Relaxed point defects in BaTi6O13 (P-1)

Each is one defect in a periodic cell, named by the atoms that it adds and removes. Nearby atoms may have rearranged, and its site needn't be the most stable one. Unless it was free, the lattice is the bulk crystal's, which may come from another functional.

Hf in place of one Ba atom (Ba5HfO78Ti36, charge +1, atomic moments summing to 0.9 μB), relaxed in HSE06:
120
Lattice="-4.8654 1.9494 9.3232 -6.4695 4.5915 -9.3516 -11.1086 -6.6417 0" pbc="T T T"
O -13.764 0.068 -8.111
Hf -15.599 -0.328 -7.298
Ti -8.531 2.615 -7.049
Ti -13.088 1.888 -6.784
O -14.869 1.218 -6.048
O -7.764 4.278 -5.97
O -14.281 -1.273 -5.911
O -12.066 0.491 -5.949
O -7.253 1.483 -5.879
O -5.128 3.485 -5.838
O -16.811 -0.421 -5.692
O -9.954 2.399 -5.732
O -9.366 -0.384 -5.621
Ti -14.513 -2.873 -4.697
Ti -17.548 -2.145 -4.684
Ti -7.542 0.068 -4.681
Ti -10.601 0.75 -4.744
Ti -10.849 3.722 -4.675
Ti -15.019 -0.1 -4.457
O -15.781 -1.639 -3.726
O -18.392 -0.764 -3.674
O -11.518 2.097 -3.678
O -4.043 2.12 -3.651
O -10.941 -0.757 -3.65
O -16.32 1.089 -3.561
O -8.857 1.127 -3.562
O -6.694 3.081 -3.517
O -9.426 4 -3.462
O -13.052 -2.602 -3.408
O -13.637 0.215 -3.36
O -6.221 0.256 -3.385
Ti -11.976 -3.963 -2.663
Ti -8.364 2.65 -2.625
Ti -12.891 1.897 -2.337
Ti -5.423 1.918 -2.338
Ti -20.22 -1.102 -2.168
Ti -12.672 -1.094 -2.156
Ti -5.232 -1.028 -2.21
O -10.765 -4.762 -1.355
O -19.572 0.482 -1.435
O -12.078 0.516 -1.39
O -4.609 0.53 -1.399
O -7.871 4.339 -1.351
O -11.437 -2.245 -1.303
O -14.644 1.793 -1.34
O -7.143 1.842 -1.34
O -15.931 -3.394 -1.197
O -8.508 -3.3 -1.234
Ba -16.792 -0.532 -1.211
Ba -9.239 -0.471 -1.242
O -12.374 3.239 -1.215
O -6.596 -1.376 -1.057
O -17.11 2.441 -1.137
O -9.599 2.454 -1.132
O -10.486 5.136 -1.116
O -13.147 -4.149 -1.043
O -14.036 -1.429 -1.027
Ti -7.025 -3.043 -0.257
Ti -14.475 -3.117 -0.185
Ti -10.87 3.492 -0.236
Ti -11.561 -3.575 0.131
Ti -15.446 2.93 0.122
Ti -7.936 3.016 0.139
O -15.919 1.259 0.992
O -8.371 1.318 1.003
O -9.236 3.987 1.038
O -11.734 -5.298 1.124
O -12.766 -2.598 1.085
O -5.43 -2.623 1.085
O -9.998 -3.354 1.189
Ba -13.194 0.393 1.197
Ba -5.649 0.471 1.225
O -14.01 3.224 1.156
O -6.45 3.221 1.151
O -11.713 4.621 1.249
O -14.47 -4.47 1.308
O -15.253 -1.986 1.294
O -7.825 -1.896 1.309
O -17.79 -0.712 1.344
O -10.38 -0.58 1.345
O -10.979 2.133 1.252
O -2.799 -0.551 1.35
Ti -2.075 0.999 2.143
Ti -9.75 1.07 2.122
Ti -17.214 0.838 2.163
Ti -17.003 -2.093 2.299
Ti -9.529 -1.789 2.378
Ti -10.462 3.955 2.518
Ti -14.094 -2.809 2.6
O -16.258 -0.358 3.334
O -8.775 -0.342 3.344
O -12.977 -4.128 3.417
O -9.401 2.543 3.372
O -15.724 -3.229 3.469
O -13.595 -1.233 3.491
O -6.146 -1.225 3.5
O -18.352 -2.311 3.616
O -10.932 -2.202 3.625
O -11.514 0.664 3.59
O -4.058 0.653 3.627
O -6.749 1.568 3.732
Ti -11.905 -0.837 4.639
Ti -14.891 -0.125 4.629
Ti -7.967 2.807 4.592
Ti -11.605 -3.79 4.696
Ti -7.403 -0.031 4.672
Ti -4.924 1.965 4.686
O -13.114 0.288 5.547
O -5.643 0.291 5.581
O -12.527 -2.52 5.653
O -8.342 1.221 5.687
O -17.352 -3.556 5.8
O -15.202 -1.577 5.793
O -7.716 -1.567 5.807
O -10.457 -0.624 5.881
O -14.717 -4.421 5.956
Ti -9.342 -1.933 6.702
Ti -13.959 -2.755 7.035
O -8.902 -0.298 7.991
Ba -6.595 1.473 8.107

Hf in place of one Ba atom (Ba5HfO78Ti36), relaxed in HSE06:
120
Lattice="-4.8654 1.9494 9.3232 -6.4695 4.5915 -9.3516 -11.1086 -6.6417 0" pbc="T T T"
O -13.702 0.097 -8.121
Hf -15.49 -0.28 -7.262
Ti -8.531 2.625 -7.031
Ti -13.067 1.9 -6.782
O -14.833 1.235 -6.053
O -14.241 -1.35 -5.979
O -7.777 4.269 -5.973
O -12.058 0.494 -5.942
O -7.251 1.475 -5.871
O -5.128 3.459 -5.813
O -16.779 -0.449 -5.682
O -9.951 2.395 -5.714
O -9.358 -0.381 -5.615
Ti -14.543 -2.794 -4.662
Ti -17.531 -2.166 -4.671
Ti -7.528 0.058 -4.669
Ti -10.591 0.753 -4.737
Ti -10.859 3.729 -4.665
Ti -14.981 -0.217 -4.456
O -15.879 -1.715 -3.661
O -18.421 -0.765 -3.677
O -11.506 2.1 -3.67
O -10.923 -0.759 -3.64
O -4.046 2.131 -3.611
O -16.337 1.075 -3.513
O -8.857 1.114 -3.546
O -6.724 3.046 -3.514
O -9.436 3.997 -3.451
O -13.043 -2.592 -3.398
O -6.212 0.255 -3.379
O -13.593 0.228 -3.326
Ti -11.973 -3.937 -2.643
Ti -8.373 2.64 -2.616
Ti -12.892 1.87 -2.345
Ti -5.432 1.924 -2.324
Ti -20.228 -1.1 -2.168
Ti -5.188 -1.029 -2.21
Ti -12.686 -1.084 -2.138
O -19.572 0.48 -1.432
O -12.062 0.515 -1.358
O -4.612 0.538 -1.383
O -10.763 -4.764 -1.339
O -11.453 -2.259 -1.299
O -14.634 1.799 -1.33
O -7.16 1.836 -1.323
O -7.875 4.34 -1.342
O -15.957 -3.393 -1.17
O -8.499 -3.301 -1.226
Ba -16.79 -0.531 -1.232
Ba -9.255 -0.481 -1.233
O -12.372 3.234 -1.21
O -13.173 -4.142 -1.053
O -6.586 -1.363 -1.067
O -17.095 2.456 -1.13
O -9.608 2.454 -1.117
O -10.488 5.138 -1.11
O -14.054 -1.425 -1.016
Ti -6.997 -3.013 -0.267
Ti -14.488 -3.12 -0.17
Ti -10.887 3.489 -0.232
Ti -15.426 2.946 0.119
Ti -7.944 3.03 0.143
Ti -11.58 -3.621 0.158
O -15.892 1.273 0.995
O -8.377 1.324 1.019
O -9.238 3.996 1.049
O -11.879 -5.302 1.079
O -12.782 -2.601 1.091
O -5.415 -2.594 1.084
O -10.024 -3.376 1.206
Ba -13.196 0.397 1.208
Ba -5.677 0.479 1.226
O -14 3.224 1.168
O -6.463 3.226 1.168
O -14.516 -4.468 1.318
O -15.249 -1.978 1.308
O -7.825 -1.888 1.301
O -17.754 -0.708 1.325
O -10.979 2.14 1.271
O -11.719 4.628 1.256
O -10.373 -0.578 1.354
O -2.85 -0.57 1.371
Ti -9.746 1.075 2.142
Ti -17.182 0.83 2.166
Ti -2.157 0.987 2.18
Ti -17 -2.084 2.305
Ti -9.517 -1.787 2.381
Ti -10.466 3.949 2.523
Ti -14.081 -2.797 2.61
O -16.231 -0.352 3.333
O -12.967 -4.121 3.418
O -8.773 -0.336 3.35
O -9.39 2.554 3.385
O -15.718 -3.221 3.484
O -13.583 -1.232 3.498
O -6.135 -1.215 3.501
O -18.337 -2.281 3.636
O -10.914 -2.199 3.632
O -11.503 0.661 3.602
O -4.045 0.663 3.63
O -6.746 1.582 3.753
Ti -14.87 -0.118 4.647
Ti -7.958 2.883 4.601
Ti -11.578 -3.819 4.707
Ti -11.88 -0.855 4.654
Ti -7.416 0.002 4.697
Ti -4.935 1.981 4.691
O -13.106 0.285 5.554
O -5.64 0.295 5.589
O -12.518 -2.527 5.653
O -8.347 1.235 5.708
O -17.345 -3.54 5.812
O -15.19 -1.572 5.808
O -7.711 -1.562 5.809
O -10.449 -0.628 5.888
O -14.723 -4.421 5.965
Ti -9.338 -1.976 6.687
Ti -13.95 -2.749 7.042
O -8.881 -0.278 8.006
Ba -6.585 1.503 8.147

Ta in place of one Ti atom (Ba6O78TaTi35, charge +1), loosely relaxed in r2SCAN:
120
Lattice="-4.8654 1.9494 9.3232 -6.4695 4.5915 -9.3516 -11.1086 -6.6417 0" pbc="T T T"
Ba -15.812 -1.568 -8.122
O -13.577 0.194 -8.037
Ti -8.522 2.623 -7.031
Ti -13.099 1.851 -6.754
O -7.753 4.293 -5.984
O -12.012 0.513 -5.918
O -14.75 1.439 -5.862
O -7.265 1.473 -5.853
O -5.106 3.441 -5.819
O -14.119 -1.329 -5.742
O -9.928 2.395 -5.707
O -16.847 -0.436 -5.606
O -9.352 -0.401 -5.611
Ti -14.496 -2.857 -4.663
Ti -17.515 -2.121 -4.716
Ti -15.021 -0.017 -4.65
Ti -7.53 0.012 -4.655
Ti -10.564 0.771 -4.7
Ti -10.904 3.725 -4.695
O -15.712 -1.689 -3.751
O -11.506 2.117 -3.664
O -4.024 2.157 -3.654
O -18.454 -0.789 -3.608
O -10.951 -0.758 -3.624
O -16.337 1.083 -3.542
O -8.855 1.095 -3.534
O -6.695 3.08 -3.502
O -9.415 3.994 -3.46
O -13.048 -2.603 -3.445
O -13.681 0.228 -3.377
O -6.197 0.268 -3.372
Ti -11.981 -3.952 -2.602
Ti -8.335 2.604 -2.61
Ti -12.917 1.894 -2.337
Ti -5.419 1.936 -2.332
Ta -20.14 -1.065 -2.249
Ti -12.688 -1.064 -2.199
Ti -5.216 -1.025 -2.191
O -19.532 0.537 -1.386
O -12.058 0.517 -1.39
O -4.577 0.554 -1.382
O -10.761 -4.789 -1.314
O -11.479 -2.273 -1.32
O -14.624 1.778 -1.327
O -7.144 1.812 -1.313
O -7.826 4.358 -1.319
O -15.99 -3.339 -1.205
O -8.515 -3.256 -1.197
Ba -16.664 -0.517 -1.204
Ba -9.258 -0.508 -1.209
O -12.365 3.266 -1.214
O -13.227 -4.146 -1.101
O -17.086 2.439 -1.12
O -9.598 2.486 -1.114
O -10.442 5.203 -1.06
O -14.052 -1.413 -1.046
O -6.574 -1.367 -1.03
Ti -14.499 -3.112 -0.194
Ti -7.002 -3.069 -0.181
Ti -10.889 3.475 -0.182
Ti -11.569 -3.599 0.176
Ti -15.417 2.976 0.155
Ti -7.944 2.985 0.195
O -12.006 -5.303 1.026
O -15.861 1.274 1.006
O -8.385 1.304 1.023
O -12.84 -2.574 1.084
O -5.362 -2.538 1.089
O -9.22 4.035 1.07
O -10.074 -3.375 1.186
Ba -13.19 0.39 1.192
Ba -5.705 0.418 1.195
O -13.929 3.204 1.167
O -6.45 3.231 1.182
O -14.588 -4.438 1.303
O -15.304 -1.916 1.283
O -7.821 -1.878 1.303
O -17.862 -0.649 1.344
O -10.969 2.163 1.288
O -11.675 4.691 1.281
O -10.383 -0.623 1.365
O -2.9 -0.586 1.373
Ti -17.226 0.926 2.155
Ti -9.755 0.947 2.185
Ti -2.263 0.995 2.175
Ti -17.013 -2.029 2.296
Ti -9.52 -2.007 2.305
Ti -14.105 -2.764 2.583
Ti -10.481 3.845 2.579
O -16.25 -0.37 3.339
O -13.023 -4.109 3.428
O -8.77 -0.332 3.355
O -9.397 2.501 3.413
O -15.762 -3.184 3.473
O -13.594 -1.221 3.508
O -6.108 -1.188 3.519
O -18.425 -2.254 3.62
O -10.941 -2.233 3.635
O -11.489 0.651 3.587
O -4.021 0.682 3.601
O -6.734 1.589 3.718
Ti -11.559 -3.82 4.621
Ti -14.905 -0.11 4.608
Ti -7.431 -0.086 4.641
Ti -4.964 1.992 4.642
Ti -7.949 2.772 4.63
Ti -11.893 -0.876 4.671
O -13.089 0.292 5.579
O -5.613 0.322 5.588
O -12.52 -2.499 5.681
O -8.33 1.232 5.707
O -17.349 -3.541 5.793
O -15.176 -1.571 5.83
O -7.699 -1.546 5.833
O -14.695 -4.387 5.941
O -10.435 -0.617 5.888
Ti -9.353 -1.958 6.724
Ti -13.939 -2.63 6.999
O -8.866 -0.289 8.008
Ba -6.644 1.478 8.117

Ta in place of one Ti atom (Ba6O78TaTi35, charge +1), relaxed in HSE06:
120
Lattice="-4.8654 1.9494 9.3232 -6.4695 4.5915 -9.3516 -11.1086 -6.6417 0" pbc="T T T"
Ba -15.801 -1.551 -8.102
O -13.56 0.179 -8.034
Ti -8.518 2.623 -7.026
Ti -13.106 1.846 -6.747
O -7.734 4.299 -5.982
O -12 0.516 -5.932
O -14.744 1.426 -5.861
O -7.255 1.461 -5.854
O -5.111 3.437 -5.821
O -14.128 -1.333 -5.721
O -9.918 2.405 -5.7
O -16.848 -0.426 -5.588
O -9.353 -0.395 -5.601
Ti -14.497 -2.854 -4.664
Ti -17.523 -2.11 -4.71
Ti -7.528 0.005 -4.656
Ti -10.567 0.771 -4.702
Ti -10.909 3.728 -4.704
Ti -15.02 -0.021 -4.641
O -15.712 -1.694 -3.759
O -11.515 2.11 -3.675
O -4.034 2.146 -3.662
O -18.457 -0.783 -3.617
O -10.943 -0.752 -3.644
O -16.336 1.092 -3.534
O -8.852 1.105 -3.528
O -6.702 3.091 -3.501
O -9.429 3.988 -3.456
O -13.062 -2.608 -3.432
O -13.698 0.225 -3.374
O -6.217 0.261 -3.374
Ti -11.98 -3.952 -2.611
Ti -8.329 2.608 -2.617
Ti -12.915 1.896 -2.341
Ti -5.421 1.935 -2.336
Ta -20.163 -1.072 -2.246
Ti -12.723 -1.073 -2.181
Ti -5.254 -1.035 -2.178
O -19.558 0.539 -1.4
O -12.093 0.512 -1.403
O -4.611 0.545 -1.398
O -10.761 -4.756 -1.327
O -11.498 -2.258 -1.324
O -14.625 1.812 -1.34
O -7.147 1.839 -1.325
O -7.834 4.371 -1.318
O -15.968 -3.372 -1.201
O -8.494 -3.281 -1.196
Ba -16.67 -0.525 -1.217
Ba -9.269 -0.523 -1.223
O -12.338 3.238 -1.21
O -13.219 -4.139 -1.096
O -17.08 2.448 -1.114
O -9.588 2.494 -1.11
O -10.451 5.195 -1.058
O -14.067 -1.424 -1.039
O -6.589 -1.376 -1.025
Ti -14.494 -3.132 -0.186
Ti -6.993 -3.084 -0.175
Ti -10.879 3.456 -0.175
Ti -15.423 2.993 0.149
Ti -11.577 -3.583 0.17
Ti -7.953 2.993 0.19
O -11.989 -5.292 1.021
O -15.846 1.283 0.998
O -8.373 1.308 1.022
O -12.847 -2.581 1.077
O -5.371 -2.545 1.08
O -9.223 4.025 1.065
O -10.099 -3.344 1.185
Ba -13.183 0.403 1.204
Ba -5.693 0.429 1.202
O -13.953 3.236 1.163
O -6.475 3.258 1.18
O -14.568 -4.456 1.307
O -15.303 -1.95 1.296
O -7.823 -1.91 1.317
O -10.95 2.148 1.293
O -11.67 4.658 1.292
O -17.829 -0.645 1.359
O -10.351 -0.617 1.38
O -2.862 -0.58 1.386
Ti -17.19 0.933 2.137
Ti -9.72 0.953 2.172
Ti -2.223 1.003 2.161
Ti -17.014 -2.03 2.302
Ti -9.523 -2.008 2.313
Ti -14.109 -2.769 2.591
Ti -10.48 3.844 2.589
O -16.233 -0.364 3.337
O -13.009 -4.105 3.416
O -8.752 -0.328 3.357
O -9.383 2.504 3.403
O -15.756 -3.196 3.472
O -13.596 -1.229 3.499
O -6.113 -1.196 3.509
O -18.416 -2.246 3.632
O -10.934 -2.228 3.648
O -11.499 0.644 3.604
O -4.032 0.676 3.612
O -6.729 1.597 3.731
Ti -11.566 -3.824 4.628
Ti -14.908 -0.103 4.602
Ti -7.433 -0.08 4.639
Ti -4.958 1.984 4.639
Ti -7.95 2.77 4.635
Ti -11.892 -0.877 4.671
O -13.089 0.285 5.564
O -5.613 0.315 5.574
O -12.532 -2.505 5.672
O -8.323 1.236 5.691
O -17.344 -3.536 5.796
O -15.183 -1.558 5.831
O -7.706 -1.533 5.833
O -14.707 -4.396 5.939
O -10.449 -0.621 5.899
Ti -9.349 -1.953 6.716
Ti -13.941 -2.619 6.994
O -8.885 -0.272 8.004
Ba -6.654 1.467 8.103

Ta in place of one Ti atom (Ba6O78TaTi35, atomic moments summing to 0.9 μB), loosely relaxed in HSE06:
120
Lattice="-4.8654 1.9494 9.3232 -6.4695 4.5915 -9.3516 -11.1086 -6.6417 0" pbc="T T T"
Ba -15.813 -1.548 -8.101
O -13.566 0.18 -8.034
Ti -8.525 2.617 -7.022
Ti -13.104 1.853 -6.742
O -7.74 4.297 -5.985
O -12 0.524 -5.931
O -14.747 1.423 -5.862
O -7.247 1.455 -5.853
O -5.116 3.441 -5.824
O -14.133 -1.332 -5.722
O -9.887 2.375 -5.704
O -16.854 -0.429 -5.591
O -9.343 -0.402 -5.591
Ti -14.498 -2.857 -4.66
Ti -17.528 -2.111 -4.714
Ti -7.532 0.001 -4.658
Ti -10.572 0.818 -4.707
Ti -10.895 3.793 -4.706
Ti -15.022 -0.022 -4.638
O -15.716 -1.692 -3.759
O -11.517 2.088 -3.66
O -4.044 2.149 -3.669
O -18.454 -0.784 -3.614
O -10.94 -0.746 -3.639
O -16.339 1.086 -3.533
O -8.846 1.106 -3.52
O -6.701 3.092 -3.502
O -13.063 -2.605 -3.437
O -13.7 0.226 -3.376
O -6.218 0.259 -3.371
O -9.411 4 -3.439
Ti -11.975 -3.957 -2.618
Ti -8.33 2.609 -2.613
Ti -12.907 1.894 -2.349
Ti -5.415 1.935 -2.34
Ta -20.148 -1.063 -2.225
Ti -12.708 -1.077 -2.182
Ti -5.255 -1.036 -2.18
O -19.542 0.543 -1.377
O -12.095 0.513 -1.398
O -4.608 0.543 -1.399
O -10.76 -4.762 -1.326
O -11.494 -2.25 -1.32
O -14.632 1.81 -1.334
O -7.142 1.84 -1.322
O -7.815 4.373 -1.303
O -15.963 -3.369 -1.207
O -8.494 -3.28 -1.193
Ba -16.668 -0.525 -1.206
Ba -9.265 -0.524 -1.224
O -12.335 3.237 -1.21
O -13.217 -4.132 -1.098
O -17.085 2.443 -1.112
O -9.583 2.499 -1.105
O -14.065 -1.417 -1.048
O -6.589 -1.379 -1.025
O -10.446 5.2 -1.049
Ti -14.488 -3.121 -0.187
Ti -6.994 -3.089 -0.169
Ti -10.883 3.459 -0.167
Ti -15.42 2.984 0.15
Ti -11.594 -3.589 0.184
Ti -7.948 2.998 0.19
O -12.008 -5.287 1.027
O -15.849 1.28 1
O -8.371 1.305 1.02
O -12.848 -2.577 1.068
O -5.372 -2.548 1.08
O -9.216 4.022 1.07
O -10.102 -3.347 1.188
Ba -13.183 0.386 1.209
Ba -5.695 0.431 1.204
O -13.949 3.223 1.159
O -6.469 3.257 1.182
O -14.575 -4.444 1.288
O -15.301 -1.93 1.283
O -7.828 -1.909 1.315
O -10.951 2.145 1.288
O -11.66 4.651 1.292
O -17.827 -0.64 1.361
O -10.356 -0.617 1.374
O -2.848 -0.597 1.359
Ti -17.198 0.923 2.139
Ti -9.715 0.95 2.174
Ti -2.266 0.993 2.164
Ti -16.998 -2.045 2.316
Ti -9.526 -2.007 2.31
Ti -14.146 -2.771 2.612
Ti -10.474 3.84 2.594
O -16.237 -0.352 3.342
O -13.017 -4.108 3.415
O -8.772 -0.334 3.354
O -9.382 2.502 3.399
O -15.761 -3.155 3.455
O -13.593 -1.227 3.504
O -6.125 -1.194 3.508
O -4.022 0.665 3.482
O -18.428 -2.24 3.624
O -10.937 -2.232 3.649
O -11.502 0.641 3.604
O -6.754 1.581 3.719
Ti -11.576 -3.826 4.619
Ti -14.914 -0.076 4.61
Ti -7.441 -0.084 4.646
Ti -7.924 2.763 4.629
Ti -11.905 -0.881 4.671
Ti -4.94 1.898 4.668
O -13.085 0.282 5.576
O -5.686 0.308 5.596
O -12.528 -2.509 5.674
O -8.339 1.24 5.689
O -17.369 -3.51 5.801
O -15.173 -1.556 5.839
O -7.717 -1.548 5.831
O -10.453 -0.626 5.901
O -14.674 -4.395 5.963
Ti -9.354 -1.959 6.718
Ti -13.947 -2.622 6.999
O -8.886 -0.276 8.003
Ba -6.653 1.472 8.095

Sb in place of one Ti atom (Ba6O78SbTi35, charge +1), loosely relaxed in r2SCAN:
120
Lattice="-4.8654 1.9494 9.3232 -6.4695 4.5915 -9.3516 -11.1086 -6.6417 0" pbc="T T T"
Ba -15.81 -1.585 -8.144
O -13.575 0.196 -8.029
Ti -8.525 2.628 -7.031
Ti -13.105 1.842 -6.745
O -7.754 4.294 -5.985
O -12.01 0.513 -5.914
O -14.755 1.437 -5.857
O -7.271 1.473 -5.853
O -5.114 3.436 -5.817
O -14.122 -1.328 -5.742
O -9.921 2.4 -5.696
O -16.86 -0.44 -5.589
O -9.353 -0.406 -5.606
Ti -14.491 -2.853 -4.667
Ti -17.505 -2.139 -4.731
Ti -7.529 0.014 -4.655
Ti -10.561 0.771 -4.692
Ti -10.921 3.725 -4.697
Ti -15.03 -0.021 -4.644
O -15.714 -1.696 -3.75
O -11.507 2.116 -3.663
O -4.017 2.156 -3.654
O -18.49 -0.792 -3.59
O -10.951 -0.76 -3.623
O -16.344 1.082 -3.54
O -8.857 1.088 -3.527
O -6.689 3.069 -3.515
O -13.045 -2.604 -3.447
O -13.687 0.225 -3.376
O -6.195 0.268 -3.372
O -9.414 3.986 -3.441
Ti -11.979 -3.956 -2.604
Ti -8.305 2.581 -2.592
Sb -20.096 -1.082 -2.331
Ti -12.915 1.894 -2.332
Ti -5.404 1.937 -2.337
Ti -12.689 -1.065 -2.2
Ti -5.215 -1.028 -2.191
O -19.542 0.518 -1.391
O -12.057 0.514 -1.392
O -4.574 0.552 -1.385
O -10.764 -4.785 -1.31
O -11.48 -2.272 -1.319
O -14.627 1.776 -1.325
O -7.136 1.803 -1.313
O -7.794 4.348 -1.339
O -15.991 -3.339 -1.206
O -8.512 -3.267 -1.179
Ba -16.678 -0.514 -1.208
Ba -9.264 -0.516 -1.204
O -12.37 3.261 -1.212
O -13.228 -4.143 -1.104
O -17.088 2.436 -1.117
O -9.589 2.503 -1.11
O -10.436 5.218 -1.072
O -14.054 -1.412 -1.046
O -6.574 -1.368 -1.029
Ti -14.499 -3.109 -0.196
Ti -6.988 -3.067 -0.171
Ti -10.871 3.54 -0.228
Ti -11.568 -3.599 0.177
Ti -15.413 2.975 0.157
Ti -7.953 3.015 0.19
O -12.008 -5.302 1.026
O -15.86 1.274 1.009
O -8.383 1.315 1.017
O -12.842 -2.573 1.084
O -5.365 -2.54 1.09
O -9.202 4.054 1.083
O -10.077 -3.37 1.19
Ba -13.176 0.402 1.191
Ba -5.716 0.425 1.188
O -13.93 3.205 1.172
O -6.447 3.233 1.179
O -14.591 -4.438 1.301
O -15.304 -1.914 1.284
O -7.821 -1.876 1.31
O -17.859 -0.65 1.347
O -10.95 2.183 1.298
O -11.677 4.696 1.273
O -10.382 -0.619 1.364
O -2.904 -0.586 1.371
Ti -17.224 0.923 2.159
Ti -9.755 0.963 2.171
Ti -2.267 0.997 2.17
Ti -17.012 -2.035 2.295
Ti -9.517 -1.999 2.302
Ti -14.107 -2.761 2.581
Ti -10.491 3.83 2.565
O -16.251 -0.371 3.343
O -13.026 -4.11 3.425
O -8.772 -0.334 3.359
O -9.397 2.501 3.417
O -15.761 -3.187 3.476
O -13.594 -1.219 3.508
O -6.11 -1.19 3.523
O -18.426 -2.256 3.619
O -10.947 -2.237 3.636
O -11.495 0.651 3.591
O -4.02 0.679 3.604
O -6.731 1.584 3.72
Ti -11.565 -3.801 4.608
Ti -14.908 -0.115 4.609
Ti -7.443 -0.089 4.639
Ti -4.967 1.985 4.64
Ti -7.949 2.773 4.629
Ti -11.897 -0.871 4.679
O -13.089 0.29 5.585
O -5.609 0.322 5.594
O -12.52 -2.499 5.68
O -8.331 1.232 5.708
O -17.346 -3.543 5.79
O -15.171 -1.582 5.831
O -7.701 -1.548 5.834
O -14.687 -4.402 5.946
O -10.434 -0.619 5.889
Ti -9.353 -1.962 6.725
Ti -13.933 -2.625 7.016
O -8.866 -0.292 8.008
Ba -6.639 1.486 8.11

Sb in place of one Ti atom (Ba6O78SbTi35, charge -1), loosely relaxed in r2SCAN:
120
Lattice="-4.8654 1.9494 9.3232 -6.4695 4.5915 -9.3516 -11.1086 -6.6417 0" pbc="T T T"
Ba -15.828 -1.639 -8.165
O -13.597 0.209 -8.029
Ti -8.541 2.629 -7.019
Ti -13.063 1.927 -6.815
O -7.793 4.26 -5.982
O -12.097 0.533 -5.881
O -7.297 1.465 -5.852
O -14.036 -1.522 -5.831
O -5.129 3.412 -5.821
O -9.958 2.382 -5.709
O -16.955 -0.452 -5.647
O -9.395 -0.387 -5.61
Ti -14.511 -2.928 -4.661
Ti -17.526 -2.12 -4.715
Sb -14.994 0.031 -4.696
Ti -10.601 0.771 -4.696
Ti -10.881 3.744 -4.662
Ti -7.568 -0.004 -4.633
O -15.73 -1.766 -3.75
O -18.449 -0.802 -3.598
O -10.948 -0.765 -3.599
O -11.494 2.134 -3.633
O -4.025 2.096 -3.649
O -16.455 1.145 -3.496
O -8.871 1.112 -3.529
O -14.166 3.015 -3.52
O -6.706 3.061 -3.499
O -13.065 -2.611 -3.405
O -6.208 0.266 -3.385
O -9.42 4.003 -3.447
O -13.526 0.251 -3.242
Ti -11.988 -3.953 -2.599
Ti -8.353 2.651 -2.608
Ti -12.885 1.856 -2.292
Ti -5.446 1.932 -2.328
Ti -20.166 -1.092 -2.211
Ti -5.209 -1.025 -2.215
Ti -12.652 -1.055 -2.14
O -19.543 0.487 -1.399
O -4.588 0.547 -1.381
O -10.775 -4.816 -1.295
O -11.441 -2.297 -1.284
O -11.997 0.518 -1.283
O -14.615 1.779 -1.298
O -7.142 1.809 -1.311
O -7.849 4.341 -1.32
O -15.984 -3.342 -1.212
O -8.527 -3.305 -1.211
Ba -16.727 -0.527 -1.219
Ba -9.24 -0.49 -1.209
O -12.369 3.292 -1.187
O -13.227 -4.149 -1.085
O -6.587 -1.381 -1.092
O -17.085 2.43 -1.095
O -9.603 2.479 -1.101
O -14.048 -1.406 -1.014
O -10.429 5.215 -1.049
Ti -14.497 -3.106 -0.192
Ti -7.038 -3.054 -0.209
Ti -10.882 3.516 -0.202
Ti -11.555 -3.612 0.185
Ti -15.429 2.935 0.178
Ti -7.954 3.027 0.176
O -12.009 -5.318 1.044
O -15.877 1.289 1.046
O -8.381 1.321 1.015
O -12.834 -2.584 1.099
O -5.349 -2.5 1.056
O -9.214 4.051 1.086
O -10.065 -3.382 1.196
O -7.825 -1.828 1.195
Ba -13.194 0.409 1.217
Ba -5.712 0.465 1.187
O -13.936 3.203 1.172
O -6.444 3.237 1.168
O -14.595 -4.445 1.299
O -15.305 -1.923 1.282
O -17.838 -0.663 1.306
O -10.398 -0.578 1.333
O -10.973 2.198 1.304
O -11.689 4.706 1.282
O -2.921 -0.584 1.37
Ti -17.293 0.913 2.177
Ti -9.747 0.965 2.164
Ti -2.273 0.988 2.186
Ti -17.001 -2.038 2.298
Ti -9.524 -1.972 2.278
Ti -14.097 -2.767 2.585
Ti -10.52 3.818 2.583
O -16.246 -0.372 3.336
O -8.777 -0.276 3.34
O -13.076 -4.116 3.44
O -8.244 -2.876 3.412
O -9.409 2.499 3.42
O -15.765 -3.188 3.474
O -13.609 -1.211 3.497
O -6.083 -1.144 3.498
O -18.404 -2.32 3.616
O -10.966 -2.222 3.609
O -11.521 0.653 3.581
O -4.012 0.686 3.613
O -6.721 1.569 3.725
Ti -11.879 -0.9 4.635
Ti -14.916 -0.123 4.626
Ti -7.428 -0.112 4.639
Ti -7.942 2.738 4.615
Ti -11.624 -3.865 4.687
Ti -4.929 1.999 4.676
O -13.11 0.298 5.566
O -5.616 0.319 5.6
O -12.582 -2.481 5.659
O -8.325 1.202 5.715
O -17.344 -3.555 5.807
O -15.204 -1.584 5.828
O -10.443 -0.619 5.872
O -14.694 -4.402 5.967
Ti -9.351 -1.926 6.758
Ti -13.952 -2.727 6.997
O -8.876 -0.295 7.985
Ba -6.646 1.473 8.114
